Relaxed structures: Ca(111) on TiC(001) (rock salt structure)

The metal film is strained to fit the substrate, and the learned potential PET-MAD placed it. DFT then relaxed the substrate's upper half and the film's two nearest planes, with the rest of the film rigid.

The interface (52 C, 36 Ca and 52 Ti atoms), relaxed in r2SCAN+rVV10:
140
Lattice="3.0553 6.1106 0 -15.2766 9.1659 0 0 0 29.6534" pbc="T T F"
C -1.527 1.527 5.5
C -4.583 4.582 5.5
C -1.527 4.582 5.5
C 1.528 4.582 5.5
C -10.693 7.637 5.5
C -7.638 7.637 5.5
C -4.583 7.637 5.5
C -1.527 7.637 5.5
C -13.749 10.693 5.5
C -10.693 10.693 5.5
C -7.638 10.693 5.5
C -4.583 10.693 5.5
C -10.693 13.748 5.5
Ti 0 0 5.599
Ti -3.055 3.055 5.599
Ti 0 3.055 5.599
Ti -9.166 6.11 5.599
Ti -6.11 6.11 5.599
Ti -3.055 6.11 5.599
Ti 0 6.11 5.599
Ti -12.221 9.166 5.599
Ti -9.166 9.166 5.599
Ti -6.11 9.166 5.599
Ti -3.055 9.166 5.599
Ti -12.221 12.221 5.599
Ti -9.166 12.221 5.599
C 0 0 7.687
Ti -1.528 1.528 7.687
C -3.055 3.055 7.687
C 0 3.055 7.687
Ti -7.638 4.583 7.687
Ti -4.583 4.583 7.687
Ti -1.528 4.583 7.687
Ti 1.528 4.583 7.687
C -9.166 6.111 7.687
C -6.111 6.111 7.687
C -3.055 6.111 7.687
C 0 6.111 7.687
Ti -10.694 7.638 7.687
Ti -7.638 7.638 7.687
Ti -4.583 7.638 7.687
Ti -1.528 7.638 7.687
C -12.221 9.166 7.687
C -9.166 9.166 7.687
C -6.111 9.166 7.687
C -3.055 9.166 7.687
Ti -13.749 10.694 7.687
Ti -10.694 10.694 7.687
Ti -7.638 10.694 7.687
C -12.221 12.221 7.687
C -9.166 12.221 7.687
Ti -10.694 13.749 7.687
Ti -3.05 3.056 9.82
Ti 0.008 3.074 9.802
C 1.54 4.598 9.838
Ti -9.172 6.092 9.808
Ti -6.113 6.112 9.825
Ti -3.05 6.109 9.832
Ti 0.006 6.122 9.803
C -10.707 7.62 9.841
Ti -9.176 9.147 9.805
Ti -15.264 9.181 9.796
Ti -12.223 9.164 9.782
Ti -6.115 9.157 9.808
Ti -3.054 9.169 9.834
C -13.736 10.709 9.833
C -10.702 10.684 9.837
Ti -12.213 12.225 9.785
Ti -9.175 12.212 9.793
C -10.689 13.754 9.835
C -1.518 1.536 9.857
C -4.579 4.584 9.878
C -1.515 4.587 9.872
C -7.646 7.63 9.867
C -4.589 7.639 9.877
C -1.516 7.639 9.877
C -7.648 10.678 9.851
C -4.593 10.69 9.875
Ti -1.466 1.53 11.889
Ti -4.575 4.586 11.935
Ti -1.495 4.577 11.924
Ti 1.59 4.616 11.85
Ti -10.742 7.591 11.865
Ti -7.689 7.634 11.909
Ti -4.576 7.643 11.931
Ti -1.517 7.636 11.935
Ti -13.712 10.737 11.851
Ti -10.715 10.665 11.863
Ti -7.703 10.662 11.874
Ti -4.597 10.695 11.928
Ti -10.687 13.762 11.861
C 0.053 3.074 12.13
C -3.042 6.116 12.093
C -9.217 9.136 12.076
C -15.227 9.196 12.075
C -12.234 9.162 12.139
C -3.053 9.164 12.081
C -12.193 12.245 12.105
C -9.205 12.19 12.093
C -3.027 3.062 12.171
C -9.212 6.094 12.162
C -6.125 6.104 12.154
C 0.044 6.115 12.211
C -6.143 9.161 12.225
Ca 0.706 4.22 14.528
Ca -9.976 8.615 14.52
Ca -14.143 9.605 14.5
Ca -6.593 10.936 14.542
Ca -10.509 12.172 14.498
Ca -2.632 2.044 14.563
Ca -2.821 5.768 14.576
Ca -6.355 7.033 14.571
Ca -3.094 9.417 14.573
Ca -4.789 5.045 17.749
Ca 2.314 6.038 17.713
Ca -8.487 6.454 17.748
Ca -12.227 7.792 17.683
Ca -8.813 10.193 17.728
Ca -12.6 11.497 17.673
Ca -1.076 3.651 17.751
Ca -1.409 7.399 17.764
Ca -5.117 8.81 17.754
Ca 0.632 1.737 20.897
Ca -3.102 3.095 20.897
Ca -6.836 4.452 20.897
Ca 0.293 5.471 20.897
Ca -3.442 6.829 20.897
Ca -7.176 8.187 20.897
Ca -10.91 9.545 20.897
Ca -7.515 11.921 20.897
Ca -11.25 13.279 20.897
Ca -1.744 1.397 24.1
Ca 1.651 3.773 24.1
Ca -2.084 5.131 24.1
Ca -5.818 6.489 24.1
Ca -9.552 7.847 24.1
Ca -2.423 8.866 24.1
Ca -13.287 9.205 24.1
Ca -6.157 10.224 24.1
Ca -9.892 11.582 24.1

The strained film alone (36 Ca atoms), relaxed in r2SCAN+rVV10:
36
Lattice="3.0553 6.1106 0 -15.2766 9.1659 0 0 0 29.6534" pbc="T T F"
Ca -2.417 1.942 14.621
Ca 0.969 4.292 14.616
Ca -2.735 5.68 14.624
Ca -6.429 7.02 14.622
Ca -10.172 8.42 14.619
Ca -3.048 9.394 14.621
Ca -13.924 9.716 14.605
Ca -6.747 10.781 14.622
Ca -10.527 12.124 14.608
Ca -1.052 3.699 17.733
Ca -4.78 5.062 17.736
Ca 2.346 6.076 17.713
Ca -8.505 6.433 17.733
Ca -1.388 7.434 17.739
Ca -12.24 7.783 17.721
Ca -5.114 8.803 17.733
Ca -8.84 10.168 17.723
Ca -12.587 11.511 17.715
Ca 0.632 1.737 20.897
Ca -3.102 3.095 20.897
Ca -6.836 4.452 20.897
Ca 0.293 5.471 20.897
Ca -3.442 6.829 20.897
Ca -7.176 8.187 20.897
Ca -10.91 9.545 20.897
Ca -7.515 11.921 20.897
Ca -11.25 13.279 20.897
Ca -1.744 1.397 24.1
Ca 1.651 3.773 24.1
Ca -2.084 5.131 24.1
Ca -5.818 6.489 24.1
Ca -9.552 7.847 24.1
Ca -2.423 8.866 24.1
Ca -13.287 9.205 24.1
Ca -6.157 10.224 24.1
Ca -9.892 11.582 24.1

The substrate's slab alone (52 C and 52 Ti atoms), relaxed in r2SCAN+rVV10:
104
Lattice="3.0553 6.1106 0 -15.2766 9.1659 0 0 0 29.6534" pbc="T T F"
C -1.527 1.527 5.5
C -4.583 4.582 5.5
C -1.527 4.582 5.5
C 1.528 4.582 5.5
C -10.693 7.637 5.5
C -7.638 7.637 5.5
C -4.583 7.637 5.5
C -1.527 7.637 5.5
C -13.749 10.693 5.5
C -10.693 10.693 5.5
C -7.638 10.693 5.5
C -4.583 10.693 5.5
C -10.693 13.748 5.5
Ti 0 0 5.599
Ti -3.055 3.055 5.599
Ti 0 3.055 5.599
Ti -9.166 6.11 5.599
Ti -6.11 6.11 5.599
Ti -3.055 6.11 5.599
Ti 0 6.11 5.599
Ti -12.221 9.166 5.599
Ti -9.166 9.166 5.599
Ti -6.11 9.166 5.599
Ti -3.055 9.166 5.599
Ti -12.221 12.221 5.599
Ti -9.166 12.221 5.599
C 0 0 7.687
Ti -1.528 1.528 7.687
C -3.055 3.055 7.687
C 0 3.055 7.687
Ti -7.638 4.583 7.687
Ti -4.583 4.583 7.687
Ti -1.528 4.583 7.687
Ti 1.528 4.583 7.687
C -9.166 6.111 7.687
C -6.111 6.111 7.687
C -3.055 6.111 7.687
C 0 6.111 7.687
Ti -10.694 7.638 7.687
Ti -7.638 7.638 7.687
Ti -4.583 7.638 7.687
Ti -1.528 7.638 7.687
C -12.221 9.166 7.687
C -9.166 9.166 7.687
C -6.111 9.166 7.687
C -3.055 9.166 7.687
Ti -13.749 10.694 7.687
Ti -10.694 10.694 7.687
Ti -7.638 10.694 7.687
C -12.221 12.221 7.687
C -9.166 12.221 7.687
Ti -10.694 13.749 7.687
Ti 0 0 9.823
C -1.528 1.528 9.84
Ti -3.055 3.055 9.823
Ti 0 3.055 9.823
C -7.638 4.583 9.84
C -4.583 4.583 9.84
C -1.528 4.583 9.84
C 1.528 4.583 9.84
Ti -9.166 6.111 9.823
Ti -6.111 6.111 9.823
Ti -3.055 6.111 9.823
Ti 0 6.111 9.823
C -10.694 7.638 9.84
C -7.638 7.638 9.84
C -4.583 7.638 9.84
C -1.528 7.638 9.84
Ti -12.221 9.166 9.823
Ti -9.166 9.166 9.823
Ti -6.111 9.166 9.823
Ti -3.055 9.166 9.823
C -13.749 10.694 9.84
C -10.694 10.694 9.84
C -7.638 10.694 9.84
Ti -12.221 12.221 9.823
Ti -9.166 12.221 9.823
C -10.694 13.749 9.84
Ti -1.528 1.528 11.923
Ti -7.638 4.583 11.923
Ti -4.583 4.583 11.923
Ti -1.528 4.583 11.923
Ti 1.528 4.583 11.923
Ti -10.693 7.638 11.923
Ti -7.638 7.638 11.923
Ti -4.583 7.638 11.923
Ti -1.528 7.638 11.923
Ti -13.749 10.694 11.923
Ti -10.693 10.694 11.923
Ti -7.638 10.694 11.923
Ti -10.693 13.749 11.923
C 0 0.001 12.028
C -3.056 3.056 12.028
C 0 3.056 12.028
C -9.166 6.111 12.028
C -6.111 6.111 12.028
C -3.056 6.111 12.028
C 0 6.111 12.028
C -12.222 9.167 12.028
C -9.166 9.167 12.028
C -6.111 9.167 12.028
C -3.056 9.167 12.028
C -12.222 12.222 12.028
C -9.166 12.222 12.028

The strained film alone (36 Ca atoms), relaxed in r2SCAN+rVV10:
36
Lattice="3.0553 6.1106 0 -15.2766 9.1659 0 0 0 29.6534" pbc="T T F"
Ca -2.907 2.183 14.432
Ca 0.488 4.56 14.432
Ca -3.246 5.917 14.432
Ca -6.981 7.275 14.432
Ca -10.715 8.633 14.432
Ca -3.586 9.652 14.432
Ca -14.449 9.991 14.432
Ca -7.32 11.01 14.432
Ca -11.054 12.368 14.432
Ca -1.577 4.024 17.538
Ca -5.311 5.382 17.538
Ca 1.818 6.4 17.538
Ca -9.045 6.74 17.538
Ca -1.916 7.758 17.538
Ca -12.78 8.098 17.538
Ca -5.651 9.116 17.538
Ca -9.385 10.474 17.538
Ca -13.119 11.832 17.538
Ca 0.093 2.185 20.737
Ca -3.642 3.543 20.737
Ca -7.376 4.901 20.737
Ca -0.247 5.919 20.737
Ca -3.981 7.277 20.737
Ca -7.715 8.635 20.737
Ca -11.45 9.993 20.737
Ca -8.055 12.369 20.737
Ca -11.789 13.727 20.737
Ca -2.284 1.845 23.94
Ca 1.111 4.222 23.94
Ca -2.623 5.58 23.94
Ca -6.357 6.938 23.94
Ca -10.092 8.296 23.94
Ca -2.963 9.314 23.94
Ca -13.826 9.653 23.94
Ca -6.697 10.672 23.94
Ca -10.431 12.03 23.94
